Relaxed structures from a DFT study of Hf(NH)Cl3 adsorbed on Hf/N-terminated HfN(100)

They can include metastable forms and reference structures, such as a clean host or a free molecule. Learned potentials proposed many of the starting structures, and made any amorphous part.

A slab (Cl3HHf41N41), relaxed in rev-vdW-DF2 with the first 40 atoms held:
86
Lattice="10.1277 0 0 0 10.1277 0 0 0 25" pbc="T T F"
N 0.01 0 6
Hf 5.074 0 6
N 3.048 1.013 6
Hf 8.112 1.013 6
Hf 1.023 2.026 6
N 6.087 2.026 6
Hf 4.061 3.038 6
N 9.125 3.038 6
N 2.035 4.051 6
Hf 7.099 4.051 6
Hf 0.01 5.064 6
N 5.074 5.064 6
Hf 3.048 6.077 6
N 8.112 6.077 6
N 1.023 7.089 6
Hf 6.087 7.089 6
N 4.061 8.102 6
Hf 9.125 8.102 6
Hf 2.035 9.115 6
N 7.099 9.115 6
Hf 0.01 0 8.265
N 5.074 0 8.265
Hf 3.048 1.013 8.265
N 8.112 1.013 8.265
N 1.023 2.026 8.265
Hf 6.087 2.026 8.265
N 4.061 3.038 8.265
Hf 9.125 3.038 8.265
Hf 2.035 4.051 8.265
N 7.099 4.051 8.265
N 0.01 5.064 8.265
Hf 5.074 5.064 8.265
N 3.048 6.077 8.265
Hf 8.112 6.077 8.265
Hf 1.023 7.089 8.265
N 6.087 7.089 8.265
Hf 4.061 8.102 8.265
N 9.125 8.102 8.265
N 2.035 9.115 8.265
Hf 7.099 9.115 8.265
Hf 5.06 0.011 10.517
Hf 8.149 1.023 10.518
Hf 4.022 3.034 10.518
Hf 7.113 4.04 10.517
Hf 0.027 5.029 10.518
Hf 3.034 6.057 10.519
Hf 6.086 7.09 10.509
Hf 9.14 8.119 10.52
Hf 2.026 9.148 10.52
N 0.015 0.004 10.565
N 3.049 1.016 10.557
N 6.084 2.026 10.564
N 9.127 3.038 10.557
N 2.035 4.056 10.572
N 5.073 5.058 10.563
N 8.122 6.077 10.562
N 1.024 7.09 10.563
N 4.055 8.101 10.56
N 7.1 9.123 10.561
Hf 1.027 2.032 10.686
Hf 6.089 2.025 12.694
Hf 5.093 5.069 12.699
Hf 8.109 6.092 12.696
Hf 1.02 7.099 12.699
Hf 4.066 8.09 12.696
Hf 7.091 9.113 12.698
Hf 3.11 0.971 12.813
N 8.095 1.002 12.792
N 4.09 3.046 12.772
Hf 9.056 3.062 12.813
N 7.07 4.067 12.802
N 10.123 5.09 12.772
N 3.062 6.101 12.833
N 6.088 7.093 12.841
N 9.112 8.074 12.81
N 2.045 9.096 12.793
N 5.106 10.114 12.803
Hf 10.11 10.071 12.831
N 1.028 2.037 12.949
Hf 2.07 4.122 12.943
Hf 1.076 2.128 15.042
N 1.955 3.9 15.059
Cl 3.231 0.875 15.429
Cl 8.905 3.093 15.429
Cl 10.052 9.946 15.447
H 2.286 4.601 15.725

A slab (Cl3HHf41N41), relaxed in rev-vdW-DF2 with the first 40 atoms held:
86
Lattice="10.1277 0 0 0 10.1277 0 0 0 25" pbc="T T F"
N 0.01 0 6
Hf 5.074 0 6
N 3.048 1.013 6
Hf 8.112 1.013 6
Hf 1.023 2.026 6
N 6.087 2.026 6
Hf 4.061 3.038 6
N 9.125 3.038 6
N 2.035 4.051 6
Hf 7.099 4.051 6
Hf 0.01 5.064 6
N 5.074 5.064 6
Hf 3.048 6.077 6
N 8.112 6.077 6
N 1.023 7.089 6
Hf 6.087 7.089 6
N 4.061 8.102 6
Hf 9.125 8.102 6
Hf 2.035 9.115 6
N 7.099 9.115 6
Hf 0.01 0 8.265
N 5.074 0 8.265
Hf 3.048 1.013 8.265
N 8.112 1.013 8.265
N 1.023 2.026 8.265
Hf 6.087 2.026 8.265
N 4.061 3.038 8.265
Hf 9.125 3.038 8.265
Hf 2.035 4.051 8.265
N 7.099 4.051 8.265
N 0.01 5.064 8.265
Hf 5.074 5.064 8.265
N 3.048 6.077 8.265
Hf 8.112 6.077 8.265
Hf 1.023 7.089 8.265
N 6.087 7.089 8.265
Hf 4.061 8.102 8.265
N 9.125 8.102 8.265
N 2.035 9.115 8.265
Hf 7.099 9.115 8.265
Hf 8.132 0.998 10.52
Hf 1.028 1.986 10.518
Hf 4.05 3.024 10.517
Hf 7.099 4.051 10.509
Hf 0.021 5.077 10.517
Hf 3.038 6.113 10.518
Hf 6.07 7.104 10.52
Hf 9.159 8.119 10.518
Hf 5.041 10.119 10.52
N 0.006 -0.001 10.572
N 3.045 1.014 10.557
N 6.088 2.019 10.56
N 9.131 3.038 10.563
N 2.036 4.049 10.564
N 5.066 5.065 10.561
N 8.112 6.086 10.562
N 1.023 7.092 10.557
N 4.057 8.107 10.565
N 7.099 9.116 10.563
Hf 2.03 9.119 10.686
Hf 6.1 2.031 12.696
Hf 9.12 3.058 12.699
Hf 2.037 4.053 12.694
Hf 5.076 5.055 12.698
Hf 8.097 6.073 12.696
Hf 7.09 9.112 12.699
N 5.093 0.009 12.793
N 8.088 1.026 12.833
Hf 3.09 1.074 12.813
N 1.016 2.054 12.772
N 4.075 3.07 12.802
N 7.097 4.052 12.841
N 10.122 5.034 12.802
N 3.06 6.059 12.792
Hf 0.999 7.02 12.813
N 6.115 7.076 12.81
Hf 4.119 8.074 12.832
N 9.099 8.087 12.772
Hf 10.068 0.034 12.943
N 2.025 9.12 12.949
Hf 1.933 9.167 15.042
N 0.161 10.046 15.059
Cl 3.186 1.194 15.429
Cl 0.97 6.868 15.429
Cl 4.243 8.016 15.448
H 9.589 0.249 15.727
